Relaxed crystal structures

GaGeBi (I4mm), relaxed in r2SCAN+rVV10:
{"group": "I4mm", "cell": {"a": 3.542, "c": 11.504}, "sites": [["Ga", "2a", 0, 0, 0], ["Ge", "2a", 0, 0, 0.4217], ["Bi", "2a", 0, 0, 0.6732]]}

GaSnBi (I4mm), relaxed in r2SCAN:
{"group": "I4mm", "cell": {"a": 3.654, "c": 12.12}, "sites": [["Ga", "2a", 0, 0, 0], ["Sn", "2a", 0, 0, 0.3769], ["Bi", "2a", 0, 0, 0.6383]]}

GaPbSb (I4mm), relaxed in r2SCAN+rVV10:
{"group": "I4mm", "cell": {"a": 3.672, "c": 11.584}, "sites": [["Ga", "2a", 0, 0, 0], ["Pb", "2a", 0, 0, 0.3368], ["Sb", "2a", 0, 0, 0.61]]}
